MgHgF4 (P4/mmm)

This crystal was modelled from CaHgF4 (P4/mmm; itself a constructed crystal) by replacing Ca by Mg.

VASP relaxed the cell in HSE06, with PBE PAW potentials (F, Mg, Hg), a 520 eV cutoff, Gaussian smearing of 0.02 eV, 25% exact exchange screened at 0.2 1/Å, and energies, forces and stresses corrected to twice the k-points along each axis by r2SCAN's change. A copy was also relaxed with r2SCAN (VASP) and the machine-learned potential SevenNet-0.

Computing times, on virtual CPUs of a shared Intel Xeon server
Method | k-points | One run
HSE06 (VASP) | 4×4×3 | 6.8 min on 2 CPUs
r2SCAN (VASP) | 7×7×5 | 83 s on 1 CPU
HSE12s (VASP) | 4×4×3 | 3.9 min on 2 CPUs
HSE06+BSE (VASP) | 6×6×4 | 1.8 min on 16 CPUs
SevenNet-0 | n/a | under 1 s on 1 CPU
One run is the wall time to compute the 6-atom cell from scratch, at fixed geometry with those k-points, plus any analysis of its bands, orbitals and charges, which differs between methods. Semilocal runs correct the energies, forces and stresses of HSE06 (VASP) for a coarse k-mesh, and a single run's time leaves them out. The time of a method with +BSE in its name includes its semilocal bands and screening, but not the run whose gap it borrows.

A machine-learned potential finds that this structure, once disturbed, distorts and gains at least 80 meV per atom. Spin-orbit coupling is left out of the properties listed below, though the crystal holds Hg. Optical values are for the mean permittivity over polarisations, from direct transitions, broadened by 0.1 eV or more, and lack excitons, local fields and phonons. They have a k-mesh of their own (18×18×14), which can leave them a few per cent off. For HSE06 they come from its own bands, often on a coarser mesh. The onset of absorption is not the band gap. In tests on known crystals, it was typically 23% too low in PBEsol and 8% too low in r2SCAN, but 9% too high with the hybrid HSE06. In tests on transparent crystals, the index at 589 nm was typically 11% too high in PBEsol and 6% too high in r2SCAN, and 3 or 4% off with the hybrid HSE06. The HSE06 k-mesh is coarse, which can put its gap about 0.05 eV off.

data_MgHgF4
_symmetry_space_group_name_H-M 'P4/mmm'
_symmetry_Int_Tables_number 123
_cell_length_a 3.678
_cell_length_b 3.678
_cell_length_c 5.43
_cell_angle_alpha 90
_cell_angle_beta 90
_cell_angle_gamma 90
loop_
_atom_site_label
_atom_site_fract_x
_atom_site_fract_y
_atom_site_fract_z
F1 0 0.5 0.2233
Mg1 0 0 0
Hg1 0.5 0.5 0.5

Property | HSE06 | r2SCAN | SevenNet-0
Band gap (eV) | 4.10 | 2.66 | n/a
Formation energy (eV/atom) | −2.459 | −2.606 | −2.313
Volume per atom (Å³) | 12.24 | 12.11 | 12.54
Onset of strong absorption (10 per μm), in eV | 5.84 | 4.42 | n/a
Reflectance at 589 nm (%) | 4.4 | 6.1 | n/a
Refractive index at 589 nm | 1.53 | 1.66 | n/a

In HSE06 the gap is indirect; the valence edge is mainly F p and Hg d; the conduction edge is mainly Hg s. Excitons were added by the Bethe-Salpeter equation (HSE06+BSE, in VASP), on r2SCAN bands moved rigidly to the gap of HSE06. In tests, such excitons' binding energies lay 10 to 90% above those of published calculations. The ions are held still. In a polar crystal their screening weakens the real binding, at times severalfold if it is well under 1 eV. The equation's k-mesh and limited bands can put its refractive index 5% off, or 10% near the absorption edge. HSE06's gap is often 1 to 3 eV too narrow in a wide-gap crystal, and about 1 eV in a thin film, which puts the excitons too low by as much, and an index up to 15% too high. In HSE06+BSE, the lowest direct exciton's binding energy is 1.23 eV and the mean refractive index at 589 nm is 1.70. The binding energy counts from the smallest direct gap, and that exciton is dark or weak.

At 0 K, PBEsol in the program VASP finds it unstable against strain.